Relaxed structures: P-421m AgYTe2(001) on P42/nmc HfO2(001)

1 cell of AgYTe2(001) on 4 of HfO2(001), with [100] along [100]; the film is strained by +0.1% and +0.1% in the plane and +0.0% along its normal. The learned potential PET-MAD placed the film on the substrate, for up to three pairs of terminations. DFT then relaxed up to 6 Å on each side of the interface, with the rest of the substrate held and the rest of the film rigid, and the same atoms of each slab alone.

The strained slab of P-421m AgYTe2(001) alone (10 Ag, 20 Te and 10 Y atoms), relaxed in r2SCAN+rVV10:
40
Lattice="7.1284 0 0 0 7.1284 0 0 0 34.56" pbc="T T F"
Te 2.234 0.976 6.608
Te 5.324 5.015 6.607
Y 0.214 2.995 7.465
Ag 3.779 2.997 7.988
Ag 0.217 6.559 7.989
Y 3.778 6.558 8.755
Te 5.832 1.485 9.44
Te 1.723 4.502 9.441
Te 2.343 0.866 11.303
Te 5.215 5.125 11.303
Y 0.212 2.992 11.713
Ag 3.779 2.996 12.65
Ag 0.217 6.56 12.647
Y 3.778 6.558 13.586
Te 5.891 1.55 13.974
Te 1.659 4.436 13.972
Te 2.341 0.88 15.958
Te 5.222 5.112 15.96
Y 0.212 2.992 16.346
Ag 3.779 2.996 17.284
Ag 0.217 6.56 17.281
Y 3.778 6.558 18.22
Te 5.891 1.55 18.607
Te 1.659 4.436 18.606
Te 2.341 0.88 20.592
Te 5.222 5.112 20.594
Y 0.212 2.992 20.98
Ag 3.779 2.996 21.917
Ag 0.217 6.56 21.915
Y 3.778 6.558 22.854
Te 5.891 1.55 23.241
Te 1.659 4.436 23.24
Te 2.263 0.944 25.105
Te 5.292 5.045 25.107
Y 0.209 2.991 25.771
Ag 3.779 2.994 26.576
Ag 0.216 6.558 26.573
Y 3.775 6.558 27.076
Te 5.792 1.442 27.933
Te 1.756 4.537 27.932
